Relaxed surfaces of Ag6GaGe9As12 (I-4)

Miller indices refer to the conventional cell with roughly a = 10.7 Å, c = 10.7 Å. A slab's termination, or an adsorbate's site, needn't be the most stable one. Unless it was free, the lattice is the bulk crystal's, which may come from another functional.

A (121) slab (12 Ag, 24 As, 2 Ga and 18 Ge atoms), relaxed in RPBE with the first 28 atoms held:
56
Lattice="9.5023 0 0 0.2143 15.4719 0 0 0 22.8646" pbc="T T F"
As 4.668 15.42 5.944
As 4.167 3.84 6.178
As 4.381 11.41 6.295
Ag 2.189 15.381 6.415
Ge 2.023 2.683 6.523
Ge 2.255 12.607 6.559
Ag 3.205 7.809 7.277
As 7.415 1.737 7.415
As 7.342 5.83 7.424
As 7.573 9.524 7.371
As 7.552 13.61 7.399
Ge 4.933 1.86 7.49
Ge 5.067 13.509 7.5
Ag 4.734 5.587 8.089
Ag 5.056 9.643 8.266
As 0.96 3.908 8.487
Ge 8.001 3.804 8.641
As 1.122 11.437 8.556
Ge 8.135 11.563 8.64
As 0.866 15.406 8.562
Ge 8.706 7.644 8.719
Ag 1.74 6.369 9.165
Ge 7.884 15.382 9.229
Ag 2.141 9.143 9.493
Ga 1.655 1.879 9.768
Ge 1.815 13.485 9.789
As 4.149 1.972 9.893
As 4.314 13.532 9.923
Ag 4.384 7.373 10.288
Ge 4.744 4.369 10.608
Ge 4.791 11.094 10.599
As 7.135 7.714 10.659
Ag 5.592 0.022 10.929
As 7.271 11.666 11.045
As 7.186 3.72 11.068
As 0.992 5.991 11.859
As 1.128 9.548 11.957
Ge 8.14 9.517 12.034
Ag 8.024 14.032 11.992
Ge 7.992 5.862 12.057
Ag 7.773 1.39 12.161
As 1.136 13.612 12.232
As 0.955 1.709 12.26
Ge 1.933 3.907 12.734
As 3.887 7.527 12.955
As 4.25 11.612 13.068
As 4.341 3.842 13.167
Ag 4.949 1.319 13.325
Ag 5.243 14.002 13.252
Ge 2.67 15.386 13.302
Ge 1.74 11.475 13.533
Ge 1.474 7.722 13.744
Ga 5.203 9.434 13.663
As 7.434 6.399 14.44
As 7.493 8.914 14.437
Ge 4.87 5.934 14.589

A (111) slab (18 Ag, 36 As, 3 Ga and 27 Ge atoms), relaxed in RPBE with the first 28 atoms held:
84
Lattice="15.4734 0 0 7.6051 13.4754 0 0 0 22.4801" pbc="T T F"
As 6.16 3.57 10.438
As 9.748 3.559 10.388
As 3.947 6.892 10.367
As 11.89 6.97 10.413
As 7.926 6.679 10.522
As 15.582 13.42 10.471
As 3.954 0.033 10.64
As 9.752 10.408 10.648
As 21.312 10.393 10.621
As 11.996 0.102 10.663
As 1.995 3.441 10.678
As 13.893 3.524 10.658
Ag 16.949 7.822 10.757
Ag 14.169 8.273 10.946
Ge 12.219 11.041 11.046
Ag 16.068 10.674 11.104
Ge 18.903 11.139 11.123
Ge 15.71 5.266 11.188
Ge 6.02 1.249 11.327
Ge 9.901 1.264 11.334
Ge 4.085 4.625 11.332
Ge 11.799 4.65 11.322
Ga 5.967 8.002 11.334
Ge 9.833 8.007 11.354
Ag 7.649 12.209 11.361
Ag 1.699 0.992 11.722
Ge 7.984 4.56 11.979
Ag 14.149 1.301 12.113
As 11.632 2.116 6.978
As 3.881 2.549 6.954
As 13.671 5.725 6.959
As 16.998 5.721 7.046
As 8.049 9.138 6.959
As 19.377 9.117 7.004
As 12.057 9.53 7.129
As 13.588 12.393 7.094
As 17.622 12.006 7.154
As 21.568 12.407 7.2
As 9.67 12.673 7.206
As 15.482 2.095 7.317
Ge 19.142 6.78 7.838
Ge 11.83 7.142 7.853
Ge 15.706 13.433 7.918
Ag 9.272 2.39 8.005
Ge 4.116 0.307 8.13
Ga 13.463 3.441 8.116
Ge 17.359 3.468 8.147
Ag 5.211 4.469 8.068
Ag 9.013 7.03 8.119
Ge 5.985 10.068 8.126
Ge 9.889 10.359 8.122
Ge 19.468 13.417 8.124
Ag 15.284 7.093 8.547
Ag 17.425 9.862 8.706
Ge 0.207 0.025 8.758
Ag 13.978 10.362 8.877
As 17.756 7.854 13.42
As 13.526 7.869 13.543
As 11.558 11.262 13.569
As 15.818 11.504 13.641
As 19.564 11.451 13.604
As 15.69 4.546 13.658
As 10.024 1.323 13.84
As 5.857 1.456 13.845
As 4.037 4.539 13.84
As 11.766 4.589 13.84
Ag 9.246 12.495 13.802
As 6.133 8.138 13.913
As 9.732 8.12 13.884
Ge 15.647 9.067 13.92
Ag 21.916 12.534 13.917
Ge 3.373 2.094 14.037
Ge 12.431 2.136 13.999
Ga 13.59 12.478 13.975
Ag 16.033 1.914 14.104
Ag 6.458 5.519 14.107
Ag 8.01 2.96 14.152
Ag 9.36 5.552 14.159
Ge 7.899 9.866 14.242
Ge 19.461 9.203 14.719
Ge 13.812 5.71 14.893
Ge 17.517 5.761 14.898
Ge 11.818 9.169 14.959
Ge 17.755 12.507 15.016

A (111) slab (18 Ag, 36 As, 3 Ga and 27 Ge atoms), relaxed in RPBE with the first 46 atoms held:
84
Lattice="15.4734 0 0 7.6051 13.4754 0 0 0 22.4801" pbc="T T F"
As 11.632 2.116 5.728
As 3.881 2.549 5.704
As 13.671 5.725 5.709
As 8.049 9.138 5.709
As 16.998 5.721 5.796
As 19.377 9.117 5.754
As 13.588 12.393 5.844
As 12.057 9.53 5.879
As 17.622 12.006 5.904
As 21.568 12.407 5.95
As 9.67 12.673 5.956
As 15.482 2.095 6.067
Ge 19.142 6.78 6.588
Ge 11.83 7.142 6.603
Ge 15.706 13.433 6.668
Ag 9.272 2.39 6.755
Ag 5.211 4.469 6.818
Ge 4.116 0.307 6.88
Ga 13.463 3.441 6.866
Ge 17.359 3.468 6.897
Ag 9.013 7.03 6.869
Ge 5.985 10.068 6.876
Ge 9.889 10.359 6.872
Ge 19.468 13.417 6.874
Ag 15.284 7.093 7.297
Ge 0.207 0.025 7.508
Ag 17.425 9.862 7.456
Ag 13.978 10.362 7.627
As 9.748 3.559 9.138
As 3.947 6.892 9.117
As 6.16 3.57 9.188
As 11.89 6.97 9.163
As 15.582 13.42 9.221
As 7.926 6.679 9.272
As 3.954 0.033 9.39
As 11.996 0.102 9.413
As 1.995 3.441 9.428
As 13.893 3.524 9.408
As 9.752 10.408 9.398
As 21.312 10.393 9.371
Ag 16.949 7.822 9.507
Ag 14.169 8.273 9.696
Ge 12.219 11.041 9.796
Ge 15.71 5.266 9.938
Ag 16.068 10.674 9.854
Ge 18.903 11.139 9.873
Ag 7.721 12.097 9.874
Ag 1.531 0.963 9.956
Ge 5.992 1.242 10.081
Ge 9.927 1.255 10.111
Ge 4.058 4.598 10.123
Ge 11.828 4.652 10.112
Ga 5.979 8.054 10.128
Ge 9.831 8.04 10.171
Ag 14.124 1.155 10.607
Ge 7.973 4.584 10.649
As 17.778 7.849 12.157
As 13.529 7.876 12.291
As 11.597 11.29 12.314
As 19.64 11.441 12.328
Ag 9.436 12.784 12.338
As 15.72 4.56 12.392
As 15.87 11.506 12.396
Ag 16.134 1.936 12.524
Ag 22.092 12.412 12.495
As 10.09 1.329 12.605
As 5.883 1.461 12.611
Ge 12.528 2.115 12.612
As 4.044 4.519 12.639
As 11.79 4.568 12.615
Ge 15.665 9.068 12.624
As 6.138 8.098 12.695
As 9.734 8.136 12.69
Ga 13.643 12.484 12.719
Ag 8.053 2.961 12.838
Ag 6.48 5.478 12.827
Ag 9.375 5.549 12.865
Ge 7.864 9.857 13.004
Ge 3.432 2.092 13.06
Ge 19.469 9.205 13.471
Ge 13.838 5.714 13.639
Ge 17.526 5.774 13.659
Ge 11.84 9.201 13.721
Ge 17.836 12.496 13.753

A (111) slab (18 Ag, 36 As, 3 Ga and 27 Ge atoms), relaxed in RPBE with the first 38 atoms held:
84
Lattice="15.4734 0 0 7.6051 13.4754 0 0 0 22.4801" pbc="T T F"
Ge 17.755 12.507 6.215
Ge 13.812 5.71 6.337
Ge 17.517 5.761 6.332
Ge 11.818 9.169 6.271
Ge 19.461 9.203 6.511
Ge 7.899 9.866 6.988
Ag 16.033 1.914 7.126
Ag 8.01 2.96 7.078
Ag 6.458 5.519 7.123
Ag 9.36 5.552 7.072
Ge 3.373 2.094 7.193
Ge 12.431 2.136 7.231
As 6.133 8.138 7.317
As 9.732 8.12 7.346
Ge 15.647 9.067 7.31
Ga 13.59 12.478 7.255
Ag 21.916 12.534 7.313
As 10.024 1.323 7.39
As 5.857 1.456 7.385
As 4.037 4.539 7.39
As 11.766 4.589 7.39
Ag 9.246 12.495 7.428
As 15.69 4.546 7.572
As 15.818 11.504 7.589
As 19.564 11.451 7.626
As 13.526 7.869 7.687
As 11.558 11.262 7.661
As 17.756 7.854 7.81
Ag 14.149 1.301 9.117
Ge 7.984 4.56 9.251
Ag 1.699 0.992 9.508
Ge 6.02 1.249 9.903
Ge 9.901 1.264 9.896
Ge 4.085 4.625 9.898
Ge 11.799 4.65 9.908
Ga 5.967 8.002 9.896
Ge 9.833 8.007 9.876
Ag 7.649 12.209 9.869
Ge 15.686 5.116 10.039
Ag 16.281 10.592 10.126
Ge 18.976 11.156 10.09
Ag 13.998 8.84 10.228
Ge 12.141 11.024 10.162
Ag 16.632 7.702 10.325
As 12 0.08 10.613
As 2 3.404 10.609
As 19.251 6.97 10.588
As 15.589 13.296 10.595
As 3.972 0.041 10.652
As 13.821 3.453 10.671
As 7.921 6.643 10.722
As 11.993 7.045 10.659
As 5.867 10.358 10.682
As 9.721 10.401 10.659
As 6.197 3.591 10.803
As 9.713 3.58 10.821
Ag 17.646 9.753 12.434
Ag 13.893 10.617 12.446
Ge 0.194 0.012 12.531
Ag 15.034 6.804 12.459
Ge 17.313 3.488 13.126
Ge 19.097 6.792 13.136
Ag 8.991 7.017 13.121
Ge 19.442 13.335 13.143
Ge 4.116 0.357 13.162
Ag 9.272 2.332 13.175
Ga 13.37 3.369 13.217
Ag 5.18 4.491 13.156
Ge 11.808 7.136 13.219
Ge 6.017 10.029 13.171
Ge 9.918 10.354 13.176
Ge 15.723 13.35 13.153
As 15.454 2.094 13.965
As 16.954 5.812 14.034
As 17.577 11.899 14.021
As 12.078 9.466 14.09
As 21.553 12.37 14.083
As 9.687 12.673 14.07
As 19.429 8.992 14.227
As 13.638 12.556 14.226
As 11.555 2.004 14.328
As 3.849 2.6 14.309
As 13.512 5.694 14.268
As 8.085 9.116 14.328

A (111) slab with H added as an adsorbate (18 Ag, 36 As, 3 Ga, 27 Ge and 1 H atoms), relaxed in RPBE with the first 38 atoms held:
85
Lattice="15.4734 0 0 7.6051 13.4754 0 0 0 22.4801" pbc="T T F"
Ge 17.755 12.507 6.215
Ge 13.812 5.71 6.337
Ge 17.517 5.761 6.332
Ge 11.818 9.169 6.271
Ge 19.461 9.203 6.511
Ge 7.899 9.866 6.988
Ag 16.033 1.914 7.126
Ag 8.01 2.96 7.078
Ag 6.458 5.519 7.123
Ag 9.36 5.552 7.072
Ge 3.373 2.094 7.193
Ge 12.431 2.136 7.231
As 6.133 8.138 7.317
As 9.732 8.12 7.346
Ge 15.647 9.067 7.31
Ga 13.59 12.478 7.255
Ag 21.916 12.534 7.313
As 10.024 1.323 7.39
As 5.857 1.456 7.385
As 4.037 4.539 7.39
As 11.766 4.589 7.39
Ag 9.246 12.495 7.428
As 15.69 4.546 7.572
As 15.818 11.504 7.589
As 19.564 11.451 7.626
As 13.526 7.869 7.687
As 11.558 11.262 7.661
As 17.756 7.854 7.81
Ag 14.149 1.301 9.117
Ge 7.984 4.56 9.251
Ag 1.699 0.992 9.508
Ge 6.02 1.249 9.903
Ge 9.901 1.264 9.896
Ge 4.085 4.625 9.898
Ge 11.799 4.65 9.908
Ga 5.967 8.002 9.896
Ge 9.833 8.007 9.876
Ag 7.649 12.209 9.869
Ge 15.7 5.148 10.035
Ag 16.29 10.589 10.099
Ge 18.984 11.176 10.091
Ag 14.105 8.737 10.206
Ge 12.178 11.001 10.156
Ag 16.757 7.696 10.379
As 3.983 0.004 10.635
As 12.011 0.106 10.593
As 2.02 3.398 10.592
As 13.846 3.479 10.641
As 12.015 7.057 10.575
As 9.736 10.385 10.636
As 15.591 13.289 10.575
As 7.921 6.653 10.708
As 19.317 6.962 10.7
As 5.864 10.374 10.693
As 6.194 3.581 10.802
As 9.709 3.581 10.824
Ag 17.673 9.802 12.402
Ag 13.923 10.441 12.431
Ge 0.235 0.053 12.553
Ag 15.187 7.077 12.682
Ge 4.14 0.205 13.146
Ge 2.034 3.372 13.109
Ge 12.392 7.29 13.053
Ge 9.835 10.236 13.137
Ge 15.724 13.321 13.132
Ge 19.461 13.443 13.118
Ag 9.242 2.339 13.19
Ga 13.47 3.409 13.167
Ge 4.318 6.767 13.209
Ag 7.076 6.872 13.223
Ge 5.985 10.187 13.211
Ag 5.483 4.338 13.308
As 17.415 5.863 13.624
As 15.55 2.153 13.996
As 17.63 11.948 13.986
As 12.047 9.491 14.133
As 21.546 12.506 14.097
As 9.686 12.566 14.063
As 19.449 9.045 14.202
As 13.666 12.404 14.186
As 11.585 2.119 14.274
As 4.003 2.439 14.291
As 13.604 5.696 14.332
As 7.932 9.077 14.296
H 17.408 5.762 15.156

A (111) slab with H added as an adsorbate (18 Ag, 36 As, 3 Ga, 27 Ge and 1 H atoms), relaxed in RPBE with the first 38 atoms held:
85
Lattice="15.4734 0 0 7.6051 13.4754 0 0 0 22.4801" pbc="T T F"
Ge 17.755 12.507 6.215
Ge 13.812 5.71 6.337
Ge 17.517 5.761 6.332
Ge 11.818 9.169 6.271
Ge 19.461 9.203 6.511
Ge 7.899 9.866 6.988
Ag 16.033 1.914 7.126
Ag 8.01 2.96 7.078
Ag 6.458 5.519 7.123
Ag 9.36 5.552 7.072
Ge 3.373 2.094 7.193
Ge 12.431 2.136 7.231
As 6.133 8.138 7.317
As 9.732 8.12 7.346
Ge 15.647 9.067 7.31
Ga 13.59 12.478 7.255
Ag 21.916 12.534 7.313
As 10.024 1.323 7.39
As 5.857 1.456 7.385
As 4.037 4.539 7.39
As 11.766 4.589 7.39
Ag 9.246 12.495 7.428
As 15.69 4.546 7.572
As 15.818 11.504 7.589
As 19.564 11.451 7.626
As 13.526 7.869 7.687
As 11.558 11.262 7.661
As 17.756 7.854 7.81
Ag 14.149 1.301 9.117
Ge 7.984 4.56 9.251
Ag 1.699 0.992 9.508
Ge 6.02 1.249 9.903
Ge 9.901 1.264 9.896
Ge 4.085 4.625 9.898
Ge 11.799 4.65 9.908
Ga 5.967 8.002 9.896
Ge 9.833 8.007 9.876
Ag 7.649 12.209 9.869
Ge 15.708 5.193 10.02
Ag 16.26 10.663 10.096
Ge 18.946 11.173 10.077
Ag 14.037 8.805 10.195
Ge 12.162 10.982 10.162
Ag 16.755 7.806 10.254
As 15.579 13.286 10.546
As 11.994 0.102 10.573
As 2.007 3.432 10.591
As 13.88 3.504 10.607
As 12.024 7.047 10.597
As 19.269 6.971 10.601
As 9.723 10.375 10.646
As 11.592 13.459 10.639
As 7.914 6.653 10.731
As 21.289 10.38 10.65
As 6.192 3.577 10.807
As 9.727 3.579 10.829
Ge 0.215 0.006 12.529
Ag 15.393 7.378 12.615
Ag 17.224 9.928 12.614
Ag 13.964 10.236 12.64
Ge 18.504 7.316 12.983
Ge 15.552 12.757 13.014
Ge 11.803 0.117 13.089
Ge 2.061 3.433 13.1
Ga 13.684 3.415 13.141
Ge 12.529 7.317 13.075
Ge 5.867 10.182 13.138
Ge 9.758 10.176 13.145
Ge 4.075 0.178 13.15
Ag 7.867 6.499 13.447
Ag 6.258 3.699 13.594
Ag 9.383 3.656 13.563
As 15.653 2.091 13.991
H 7.844 4.644 14.006
As 11.589 2.386 14.103
As 9.634 12.506 14.067
As 21.464 12.519 14.07
As 16.995 5.731 14.184
As 7.812 8.993 14.235
As 11.932 9.38 14.232
As 17.615 12.123 14.158
As 4.08 2.446 14.256
As 14.059 5.754 14.257
As 19.211 9.289 14.264
As 13.528 12.304 14.281

A (111) slab with H added as an adsorbate (18 Ag, 36 As, 3 Ga, 27 Ge and 1 H atoms), relaxed in RPBE with the first 46 atoms held:
85
Lattice="15.4734 0 0 7.6051 13.4754 0 0 0 22.4801" pbc="T T F"
As 11.632 2.116 5.728
As 3.881 2.549 5.704
As 13.671 5.725 5.709
As 8.049 9.138 5.709
As 16.998 5.721 5.796
As 19.377 9.117 5.754
As 13.588 12.393 5.844
As 12.057 9.53 5.879
As 17.622 12.006 5.904
As 21.568 12.407 5.95
As 9.67 12.673 5.956
As 15.482 2.095 6.067
Ge 19.142 6.78 6.588
Ge 11.83 7.142 6.603
Ge 15.706 13.433 6.668
Ag 9.272 2.39 6.755
Ag 5.211 4.469 6.818
Ge 4.116 0.307 6.88
Ga 13.463 3.441 6.866
Ge 17.359 3.468 6.897
Ag 9.013 7.03 6.869
Ge 5.985 10.068 6.876
Ge 9.889 10.359 6.872
Ge 19.468 13.417 6.874
Ag 15.284 7.093 7.297
Ge 0.207 0.025 7.508
Ag 17.425 9.862 7.456
Ag 13.978 10.362 7.627
As 9.748 3.559 9.138
As 3.947 6.892 9.117
As 6.16 3.57 9.188
As 11.89 6.97 9.163
As 15.582 13.42 9.221
As 7.926 6.679 9.272
As 3.954 0.033 9.39
As 11.996 0.102 9.413
As 1.995 3.441 9.428
As 13.893 3.524 9.408
As 9.752 10.408 9.398
As 21.312 10.393 9.371
Ag 16.949 7.822 9.507
Ag 14.169 8.273 9.696
Ge 12.219 11.041 9.796
Ge 15.71 5.266 9.938
Ag 16.068 10.674 9.854
Ge 18.903 11.139 9.873
Ag 7.72 12.099 9.875
Ag 1.527 0.965 9.952
Ge 5.992 1.24 10.077
Ge 9.926 1.253 10.111
Ge 4.055 4.601 10.127
Ge 11.826 4.654 10.111
Ga 5.987 8.045 10.114
Ge 9.828 8.039 10.164
Ag 14.121 1.148 10.621
Ge 7.972 4.585 10.645
As 17.65 7.808 12.187
As 13.514 7.891 12.311
As 11.572 11.283 12.315
As 19.589 11.483 12.336
Ag 9.422 12.785 12.33
As 15.715 4.569 12.405
As 15.832 11.506 12.398
Ag 16.135 1.946 12.521
Ag 22.089 12.36 12.493
As 10.087 1.316 12.609
As 5.868 1.466 12.606
Ge 12.524 2.116 12.611
As 4.02 4.53 12.649
As 11.783 4.568 12.611
As 6.154 8.048 12.682
As 9.708 8.133 12.686
Ga 13.608 12.489 12.733
Ag 8.051 2.945 12.84
Ag 6.472 5.415 12.842
Ge 15.617 9.091 12.814
Ag 9.364 5.539 12.864
Ge 3.425 2.107 13.073
Ge 7.844 9.843 13.071
Ge 19.482 9.182 13.183
Ge 13.821 5.717 13.649
Ge 17.511 5.75 13.737
Ge 11.802 9.199 13.739
Ge 17.767 12.496 13.789
H 19.281 9.171 14.734

A (111) slab (18 Ag, 36 As, 3 Ga and 27 Ge atoms), relaxed in RPBE with the first 38 atoms held:
84
Lattice="15.4734 0 0 7.6051 13.4754 0 0 0 22.4801" pbc="T T F"
Ge 17.755 12.507 6.215
Ge 13.812 5.71 6.337
Ge 17.517 5.761 6.332
Ge 11.818 9.169 6.271
Ge 19.461 9.203 6.511
Ge 7.899 9.866 6.988
Ag 16.033 1.914 7.126
Ag 8.01 2.96 7.078
Ag 6.458 5.519 7.123
Ag 9.36 5.552 7.072
Ge 3.373 2.094 7.193
Ge 12.431 2.136 7.231
As 6.133 8.138 7.317
As 9.732 8.12 7.346
Ge 15.647 9.067 7.31
Ga 13.59 12.478 7.255
Ag 21.916 12.534 7.313
As 10.024 1.323 7.39
As 5.857 1.456 7.385
As 4.037 4.539 7.39
As 11.766 4.589 7.39
Ag 9.246 12.495 7.428
As 15.69 4.546 7.572
As 15.818 11.504 7.589
As 19.564 11.451 7.626
As 13.526 7.869 7.687
As 11.558 11.262 7.661
As 17.756 7.854 7.81
Ag 14.149 1.301 9.117
Ge 7.984 4.56 9.251
Ag 1.699 0.992 9.508
Ge 6.02 1.249 9.903
Ge 9.901 1.264 9.896
Ge 4.085 4.625 9.898
Ge 11.799 4.65 9.908
Ga 5.967 8.002 9.896
Ge 9.833 8.007 9.876
Ag 7.649 12.209 9.869
Ge 15.712 5.159 10.038
Ag 16.285 10.605 10.121
Ge 18.964 11.168 10.081
Ag 14.085 8.761 10.22
Ge 12.182 10.998 10.155
Ag 16.748 7.717 10.329
As 3.983 0 10.63
As 12.004 0.096 10.583
As 2.014 3.408 10.603
As 13.854 3.486 10.634
As 19.3 6.967 10.641
As 12.018 7.053 10.573
As 9.738 10.387 10.62
As 15.592 13.295 10.586
As 7.915 6.653 10.731
As 21.319 10.382 10.671
As 6.195 3.584 10.81
As 9.709 3.582 10.826
Ge 0.233 0.05 12.538
Ag 17.434 9.731 12.536
Ag 13.953 10.396 12.505
Ag 15.372 7.075 12.689
Ge 12.403 7.281 13.049
Ge 4.123 0.217 13.139
Ge 1.988 3.491 13.13
Ge 9.811 10.222 13.117
Ge 15.714 13.304 13.148
Ge 19.456 13.442 13.11
Ag 9.223 2.32 13.177
Ga 13.484 3.409 13.163
Ge 4.038 6.77 13.179
Ag 6.823 6.915 13.197
Ge 5.932 10.199 13.178
Ag 5.381 4.381 13.29
As 15.558 2.144 13.97
As 17.63 11.953 14.025
As 17.332 5.833 14.053
As 12.011 9.446 14.137
As 21.541 12.509 14.087
As 9.672 12.554 14.053
As 7.878 9.066 14.246
As 19.391 9.072 14.201
As 13.645 12.417 14.2
As 11.578 2.131 14.251
As 3.945 2.452 14.284
As 13.744 5.721 14.277

A (111) slab with Cl added as an adsorbate (18 Ag, 36 As, 1 Cl, 3 Ga and 27 Ge atoms), relaxed in RPBE with the first 38 atoms held:
85
Lattice="15.4734 0 0 7.6051 13.4754 0 0 0 22.4801" pbc="T T F"
Ge 17.755 12.507 6.215
Ge 13.812 5.71 6.337
Ge 17.517 5.761 6.332
Ge 11.818 9.169 6.271
Ge 19.461 9.203 6.511
Ge 7.899 9.866 6.988
Ag 16.033 1.914 7.126
Ag 8.01 2.96 7.078
Ag 6.458 5.519 7.123
Ag 9.36 5.552 7.072
Ge 3.373 2.094 7.193
Ge 12.431 2.136 7.231
As 6.133 8.138 7.317
As 9.732 8.12 7.346
Ge 15.647 9.067 7.31
Ga 13.59 12.478 7.255
Ag 21.916 12.534 7.313
As 10.024 1.323 7.39
As 5.857 1.456 7.385
As 4.037 4.539 7.39
As 11.766 4.589 7.39
Ag 9.246 12.495 7.428
As 15.69 4.546 7.572
As 15.818 11.504 7.589
As 19.564 11.451 7.626
As 13.526 7.869 7.687
As 11.558 11.262 7.661
As 17.756 7.854 7.81
Ag 14.149 1.301 9.117
Ge 7.984 4.56 9.251
Ag 1.699 0.992 9.508
Ge 6.02 1.249 9.903
Ge 9.901 1.264 9.896
Ge 4.085 4.625 9.898
Ge 11.799 4.65 9.908
Ga 5.967 8.002 9.896
Ge 9.833 8.007 9.876
Ag 7.649 12.209 9.869
Ge 15.747 5.266 9.987
Ag 16.143 10.807 10.147
Ge 18.919 11.111 10.052
Ag 14.024 8.827 10.197
Ge 12.13 11.028 10.17
Ag 16.76 7.917 10.256
As 11.986 0.034 10.427
As 13.929 3.577 10.511
As 3.959 0.034 10.641
As 1.979 3.456 10.578
As 19.258 6.977 10.59
As 12.021 7.064 10.592
As 9.699 10.386 10.638
As 7.916 6.651 10.739
As 21.282 10.381 10.658
As 15.568 13.388 10.727
As 6.189 3.581 10.807
As 9.965 3.432 11.142
Ge 0.146 0.063 12.481
Ag 17.299 9.961 12.527
Ag 13.88 10.424 12.522
Ag 15.354 7.472 12.594
Ge 11.733 0.099 12.894
Ga 13.683 3.564 13.001
Ge 18.51 7.323 12.976
Ge 17.381 3.482 13.091
Ge 12.468 7.39 13.072
Ge 9.734 10.282 13.145
Ge 3.997 0.238 13.165
Ge 5.82 10.267 13.153
Ge 7.949 0.119 13.264
As 11.249 2.57 13.276
Ag 5.915 3.546 13.436
Ag 7.87 6.872 13.353
As 15.49 2.129 13.978
As 17.526 12.222 13.986
As 9.56 12.591 14.046
As 21.374 12.642 14.02
Ag 8.659 2.498 14.055
As 14.035 5.83 14.23
As 16.918 5.785 14.174
As 11.963 9.534 14.181
As 13.53 12.466 14.218
As 3.814 2.444 14.33
As 7.787 9.225 14.324
As 19.181 9.314 14.255
Cl 7.75 4.769 14.904

A (111) slab with Cl added as an adsorbate (18 Ag, 36 As, 1 Cl, 3 Ga and 27 Ge atoms), relaxed in RPBE with the first 46 atoms held:
85
Lattice="15.4734 0 0 7.6051 13.4754 0 0 0 22.4801" pbc="T T F"
As 11.632 2.116 5.728
As 3.881 2.549 5.704
As 13.671 5.725 5.709
As 8.049 9.138 5.709
As 16.998 5.721 5.796
As 19.377 9.117 5.754
As 13.588 12.393 5.844
As 12.057 9.53 5.879
As 17.622 12.006 5.904
As 21.568 12.407 5.95
As 9.67 12.673 5.956
As 15.482 2.095 6.067
Ge 19.142 6.78 6.588
Ge 11.83 7.142 6.603
Ge 15.706 13.433 6.668
Ag 9.272 2.39 6.755
Ag 5.211 4.469 6.818
Ge 4.116 0.307 6.88
Ga 13.463 3.441 6.866
Ge 17.359 3.468 6.897
Ag 9.013 7.03 6.869
Ge 5.985 10.068 6.876
Ge 9.889 10.359 6.872
Ge 19.468 13.417 6.874
Ag 15.284 7.093 7.297
Ge 0.207 0.025 7.508
Ag 17.425 9.862 7.456
Ag 13.978 10.362 7.627
As 9.748 3.559 9.138
As 3.947 6.892 9.117
As 6.16 3.57 9.188
As 11.89 6.97 9.163
As 15.582 13.42 9.221
As 7.926 6.679 9.272
As 3.954 0.033 9.39
As 11.996 0.102 9.413
As 1.995 3.441 9.428
As 13.893 3.524 9.408
As 9.752 10.408 9.398
As 21.312 10.393 9.371
Ag 16.949 7.822 9.507
Ag 14.169 8.273 9.696
Ge 12.219 11.041 9.796
Ge 15.71 5.266 9.938
Ag 16.068 10.674 9.854
Ge 18.903 11.139 9.873
Ag 1.496 0.961 9.881
Ag 7.728 12.087 9.893
Ge 5.993 1.239 10.099
Ge 9.927 1.253 10.114
Ge 4.052 4.598 10.142
Ge 11.83 4.649 10.106
Ga 5.978 8.053 10.119
Ge 9.831 8.044 10.173
Ag 14.124 1.149 10.636
Ge 7.972 4.586 10.654
As 17.801 7.834 12.137
As 13.542 7.88 12.287
As 11.613 11.299 12.309
As 19.678 11.474 12.327
Ag 9.519 12.89 12.327
As 15.72 4.56 12.392
As 15.896 11.491 12.402
Ag 16.171 1.958 12.488
Ag 22.17 12.399 12.512
As 10.098 1.329 12.606
As 5.957 1.439 12.606
Ge 12.535 2.109 12.641
As 4.064 4.509 12.637
As 11.79 4.563 12.608
Ge 15.686 9.058 12.584
As 6.171 8.1 12.674
As 9.74 8.153 12.69
Ga 13.673 12.475 12.718
Ag 6.478 5.479 12.844
Ag 8.075 2.978 12.851
Ag 9.379 5.565 12.854
Ge 3.452 2.018 13.078
Ge 7.88 9.872 13.095
Ge 19.501 9.206 13.383
Ge 13.839 5.716 13.624
Ge 17.552 5.768 13.641
Ge 11.853 9.21 13.71
Ge 17.849 12.496 13.752
Cl 3.675 2.075 15.348

A (111) slab (18 Ag, 36 As, 3 Ga and 27 Ge atoms), relaxed in RPBE with the first 38 atoms held:
84
Lattice="15.4734 0 0 7.6051 13.4754 0 0 0 22.4801" pbc="T T F"
Ge 17.755 12.507 6.215
Ge 13.812 5.71 6.337
Ge 17.517 5.761 6.332
Ge 11.818 9.169 6.271
Ge 19.461 9.203 6.511
Ge 7.899 9.866 6.988
Ag 16.033 1.914 7.126
Ag 8.01 2.96 7.078
Ag 6.458 5.519 7.123
Ag 9.36 5.552 7.072
Ge 3.373 2.094 7.193
Ge 12.431 2.136 7.231
As 6.133 8.138 7.317
As 9.732 8.12 7.346
Ge 15.647 9.067 7.31
Ga 13.59 12.478 7.255
Ag 21.916 12.534 7.313
As 10.024 1.323 7.39
As 5.857 1.456 7.385
As 4.037 4.539 7.39
As 11.766 4.589 7.39
Ag 9.246 12.495 7.428
As 15.69 4.546 7.572
As 15.818 11.504 7.589
As 19.564 11.451 7.626
As 13.526 7.869 7.687
As 11.558 11.262 7.661
As 17.756 7.854 7.81
Ag 14.149 1.301 9.117
Ge 7.984 4.56 9.251
Ag 1.699 0.992 9.508
Ge 6.02 1.249 9.903
Ge 9.901 1.264 9.896
Ge 4.085 4.625 9.898
Ge 11.799 4.65 9.908
Ga 5.967 8.002 9.896
Ge 9.833 8.007 9.876
Ag 7.649 12.209 9.869
Ge 15.757 5.281 9.982
Ge 18.922 11.095 10.061
Ag 14.028 8.809 10.173
Ag 16.11 10.841 10.183
Ge 12.115 11.014 10.181
Ag 16.792 7.983 10.263
As 11.98 0.034 10.437
As 13.945 3.59 10.504
As 1.988 3.46 10.573
As 19.268 6.979 10.593
As 12.024 7.061 10.585
As 3.955 0.027 10.652
As 7.913 6.629 10.671
As 9.675 10.375 10.669
As 21.299 10.382 10.686
As 6.194 3.584 10.809
As 15.555 13.407 10.751
As 9.975 3.445 11.152
Ge 0.128 0.077 12.487
Ag 13.93 10.382 12.507
Ag 15.378 7.527 12.591
Ag 17.243 10.083 12.625
Ge 11.705 0.158 12.904
Ge 18.449 7.405 12.939
Ga 13.812 3.622 12.997
Ge 1.998 3.498 13.084
Ag 7.834 7.253 13.108
Ge 12.465 7.373 13.078
Ge 3.964 0.204 13.189
Ge 9.717 10.276 13.187
Ge 21.278 10.301 13.194
Ge 7.788 0.25 13.264
Ag 6.273 2.643 13.323
As 11.384 2.665 13.254
As 15.575 2.151 13.984
As 17.404 12.392 13.998
As 21.337 12.686 14.032
Ag 8.96 2.406 14.136
As 9.523 12.588 14.059
As 16.967 5.794 14.174
As 14.11 5.873 14.23
As 11.98 9.53 14.164
As 13.491 12.402 14.216
As 3.91 2.433 14.332
As 19.179 9.311 14.267
As 7.76 9.318 14.492
